Relaxed surfaces of FeSbO4 (P-421m)

Miller indices refer to the conventional cell with roughly a = 4.6 Å, c = 6.2 Å. A slab's termination, or an adsorbate's site, needn't be the most stable one. Unless it was free, the lattice is the bulk crystal's, which may come from another functional.

A (110) slab (8 Fe, 32 O and 8 Sb atoms), relaxed in r2SCAN:
48
Lattice="6.1768 0 0 0 6.5499 0 0 0 26.6715" pbc="T T F"
O 0.806 4.912 7.035
O 3.829 4.912 7.078
Fe 5.422 4.912 8.064
Sb 2.304 4.912 8.233
O 2.345 0.424 8.268
O 5.374 0.399 8.309
O 2.345 2.851 8.268
O 5.374 2.876 8.309
Fe 0.723 1.637 8.623
Sb 3.885 1.637 8.564
O 0.851 4.912 9.608
O 3.798 4.912 9.639
O 0.814 1.637 10.486
O 3.817 1.637 10.488
Fe 0.701 4.912 11.514
Sb 3.881 4.912 11.589
O 2.344 3.621 11.698
O 5.37 3.619 11.653
O 2.344 6.204 11.698
O 5.37 6.206 11.653
Sb 2.298 1.637 11.816
Fe 5.476 1.637 11.839
O 0.8 1.637 13.058
O 3.848 1.637 13.051
O 0.8 4.912 13.614
O 3.848 4.912 13.62
Fe 5.476 4.912 14.833
Sb 2.298 4.912 14.855
O 2.344 0.346 14.973
O 5.37 0.344 15.018
O 2.344 2.929 14.973
O 5.37 2.931 15.018
Sb 3.881 1.637 15.082
Fe 0.701 1.637 15.158
O 0.814 4.912 16.186
O 3.817 4.912 16.183
O 3.798 1.637 17.032
O 0.851 1.637 17.063
Fe 0.723 4.912 18.049
Sb 3.885 4.912 18.107
Sb 2.304 1.637 18.439
O 2.345 3.699 18.404
O 5.374 3.674 18.363
O 2.345 6.126 18.404
O 5.374 6.151 18.363
Fe 5.422 1.637 18.607
O 0.806 1.637 19.637
O 3.829 1.637 19.593

A (100) slab (6 Fe, 24 O and 6 Sb atoms), relaxed in r2SCAN:
36
Lattice="4.6315 0 0 0 6.1768 0 0 0 27.6736" pbc="T T F"
O 2.942 2.367 7.039
O 3.072 5.373 7.057
Fe 2.525 0.756 7.974
Sb 2.381 3.887 8.071
O 1.304 5.354 8.844
O 1.297 2.357 8.868
O 3.717 0.807 9.472
O 3.695 3.832 9.516
Fe 0.051 5.476 10.348
Sb 0.034 2.298 10.367
O 0.956 0.803 11.248
O 0.959 3.835 11.249
O 3.271 2.34 11.791
O 3.27 5.369 11.782
Fe 2.355 0.696 12.679
Sb 2.355 3.88 12.678
O 1.436 2.346 13.568
O 1.436 5.368 13.579
O 3.752 0.809 14.095
O 3.752 3.831 14.106
Sb 0.039 2.297 14.996
Fe 0.039 5.481 14.995
O 0.955 0.808 15.891
O 0.955 3.837 15.883
O 3.275 2.342 16.425
O 3.272 5.374 16.426
Fe 2.367 0.7 17.326
Sb 2.35 3.878 17.306
O 1.379 2.345 18.158
O 1.401 5.369 18.201
O 3.62 0.822 18.83
O 3.612 3.82 18.806
Sb 0.066 2.29 19.602
Fe 0.21 5.421 19.7
O 0.756 0.804 20.617
O 0.627 3.809 20.634

A (210) slab (10 Fe, 40 O and 10 Sb atoms), relaxed in r2SCAN with the first 24 atoms held:
60
Lattice="6.1768 0 0 0 10.3564 0 0 0 25.224" pbc="T T F"
O 2.345 5 11.06
O 5.368 4.996 11.059
O 0.809 9.727 11.283
O 3.832 9.725 11.287
Fe 0.699 6.214 11.464
Sb 3.878 6.214 11.464
O 0.809 2.701 11.646
O 3.832 2.702 11.642
O 2.345 7.427 11.869
O 5.368 7.431 11.87
Sb 2.299 9.321 12.5
Fe 5.478 9.321 12.5
O 2.345 0.858 13.131
O 5.368 0.854 13.13
O 0.809 5.584 13.354
O 3.832 5.583 13.358
Fe 0.699 2.071 13.536
Sb 3.878 2.071 13.536
O 0.809 8.915 13.717
O 3.832 8.916 13.713
O 2.345 3.285 13.94
O 5.368 3.289 13.941
Sb 2.299 5.178 14.571
Fe 5.478 5.178 14.571
O 0.789 7.331 7.112
O 3.802 7.182 7.164
Fe 5.41 7.342 8.172
Sb 2.282 7.276 8.331
O 2.344 9.231 8.747
O 5.365 9.218 8.749
O 0.786 3.504 9.21
O 3.829 3.475 9.248
Sb 3.888 10.344 9.437
Fe 0.727 10.346 9.49
O 2.321 1.175 9.623
O 0.813 6.853 9.576
O 3.82 6.897 9.61
O 5.396 1.194 9.651
Fe 5.417 3.204 10.24
Sb 2.288 3.137 10.376
O 5.376 7.045 15.317
O 2.35 7.052 15.329
O 3.823 1.399 15.405
O 0.807 1.389 15.465
Fe 0.735 8.366 15.528
Sb 3.899 8.315 15.559
O 0.81 4.821 15.804
O 3.833 4.791 15.778
O 5.402 9.404 16.132
O 2.344 9.366 16.171
Sb 2.312 1.045 16.752
Fe 5.454 1.047 16.847
O 2.355 2.92 17.393
O 5.384 2.947 17.418
Sb 3.887 4.206 17.658
Fe 0.758 4.384 17.686
O 3.907 0.624 17.792
O 0.778 0.608 17.866
O 5.369 5.308 18.24
O 2.373 5.199 18.318

A (110) slab (6 Fe, 24 O and 6 Sb atoms), relaxed in r2SCAN:
36
Lattice="6.1768 0 0 0 6.5499 0 0 0 23.3965" pbc="T T F"
O 0.801 4.912 7.113
O 3.831 4.912 7.176
Fe 5.429 4.912 8.162
O 2.343 0.424 8.26
O 5.383 0.401 8.275
O 2.343 2.851 8.26
O 5.383 2.874 8.275
Sb 2.295 4.912 8.33
Fe 0.728 1.637 8.542
Sb 3.89 1.637 8.488
O 0.84 4.912 9.689
O 3.81 4.912 9.725
O 0.803 1.637 10.42
O 3.836 1.637 10.422
Sb 2.302 1.637 11.698
Fe 5.473 1.637 11.698
O 2.335 3.597 11.698
O 5.371 3.604 11.698
Fe 0.693 4.912 11.698
Sb 3.877 4.912 11.698
O 2.335 6.228 11.698
O 5.371 6.221 11.698
O 0.803 1.637 12.977
O 3.836 1.637 12.974
O 0.84 4.912 13.707
O 3.81 4.912 13.671
Fe 0.728 1.637 14.854
Sb 3.89 1.637 14.909
O 2.343 0.424 15.136
O 5.383 0.401 15.122
O 2.343 2.851 15.136
O 5.383 2.874 15.122
Sb 2.295 4.912 15.067
Fe 5.429 4.912 15.234
O 3.831 4.912 16.22
O 0.801 4.912 16.283

A (110) slab with OH added as an adsorbate (6 Fe, 1 H, 25 O and 6 Sb atoms, net moment 1 μB), relaxed in r2SCAN with the first 22 atoms held:
38
Lattice="6.1768 0 0 0 6.5499 0 0 0 23.3965" pbc="T T F"
O 0.801 4.912 5.863
O 3.831 4.912 5.926
Fe 5.429 4.912 6.912
O 2.343 0.424 7.01
O 5.383 0.401 7.025
O 2.343 2.851 7.01
O 5.383 2.874 7.025
Sb 2.295 4.912 7.08
Sb 3.89 1.637 7.238
Fe 0.728 1.637 7.292
O 0.84 4.912 8.439
O 3.81 4.912 8.475
O 0.803 1.637 9.17
O 3.836 1.637 9.172
Sb 2.302 1.637 10.448
Fe 5.473 1.637 10.448
O 2.335 3.597 10.448
O 5.371 3.604 10.448
Fe 0.693 4.912 10.448
Sb 3.877 4.912 10.448
O 2.335 6.228 10.448
O 5.371 6.221 10.448
O 0.79 1.623 11.675
O 3.819 1.634 11.754
O 3.817 4.922 12.413
O 0.766 4.938 12.488
Fe 0.729 1.629 13.55
O 5.419 0.376 13.72
O 2.299 2.899 13.73
O 5.443 2.905 13.686
O 2.329 0.384 13.801
Sb 3.898 1.65 13.821
Sb 2.317 4.914 13.789
Fe 5.483 4.915 13.816
O 3.996 4.865 14.868
O 0.768 4.904 14.978
O 3.863 1.694 15.747
H 4.089 2.584 16.051

A (110) slab (6 Fe, 24 O and 6 Sb atoms), relaxed in HSE06+D4 with the first 22 atoms held:
36
Lattice="6.1768 0 0 0 6.5499 0 0 0 23.3965" pbc="T T F"
O 0.801 4.912 5.863
O 3.831 4.912 5.926
Fe 5.429 4.912 6.912
O 2.343 0.424 7.01
O 5.383 0.401 7.025
O 2.343 2.851 7.01
O 5.383 2.874 7.025
Sb 2.295 4.912 7.08
Sb 3.89 1.637 7.238
Fe 0.728 1.637 7.292
O 0.84 4.912 8.439
O 3.81 4.912 8.475
O 0.803 1.637 9.17
O 3.836 1.637 9.172
Sb 2.302 1.637 10.448
Fe 5.473 1.637 10.448
O 2.335 3.597 10.448
O 5.371 3.604 10.448
Fe 0.693 4.912 10.448
Sb 3.877 4.912 10.448
O 2.335 6.228 10.448
O 5.371 6.221 10.448
O 0.812 1.637 11.716
O 3.835 1.637 11.702
O 0.851 4.912 12.44
O 3.799 4.912 12.399
Fe 0.727 1.637 13.582
Sb 3.884 1.637 13.62
O 2.35 0.433 13.848
O 5.368 0.416 13.84
O 2.35 2.842 13.848
O 5.368 2.859 13.84
Sb 2.291 4.912 13.791
Fe 5.427 4.912 13.959
O 3.813 4.912 14.931
O 0.811 4.912 14.998

A (110) slab with OH added as an adsorbate (6 Fe, 1 H, 25 O and 6 Sb atoms, net moment 1 μB), relaxed in HSE06+D4 with the first 22 atoms held:
38
Lattice="6.1768 0 0 0 6.5499 0 0 0 23.3965" pbc="T T F"
O 0.801 4.912 5.863
O 3.831 4.912 5.926
Fe 5.429 4.912 6.912
O 2.343 0.424 7.01
O 5.383 0.401 7.025
O 2.343 2.851 7.01
O 5.383 2.874 7.025
Sb 2.295 4.912 7.08
Sb 3.89 1.637 7.238
Fe 0.728 1.637 7.292
O 0.84 4.912 8.439
O 3.81 4.912 8.475
O 0.803 1.637 9.17
O 3.836 1.637 9.172
Sb 2.302 1.637 10.448
Fe 5.473 1.637 10.448
O 2.335 3.597 10.448
O 5.371 3.604 10.448
Fe 0.693 4.912 10.448
Sb 3.877 4.912 10.448
O 2.335 6.228 10.448
O 5.371 6.221 10.448
O 0.803 1.626 11.665
O 3.811 1.635 11.74
O 3.816 4.92 12.408
O 0.763 4.935 12.488
Fe 0.729 1.632 13.529
O 5.414 0.382 13.675
O 2.313 2.904 13.71
O 5.436 2.897 13.652
O 2.338 0.378 13.768
Sb 3.903 1.647 13.781
Sb 2.318 4.914 13.771
Fe 5.485 4.914 13.759
O 4.023 4.871 14.829
O 0.763 4.904 14.938
O 3.864 1.678 15.7
H 4.106 2.555 16.017
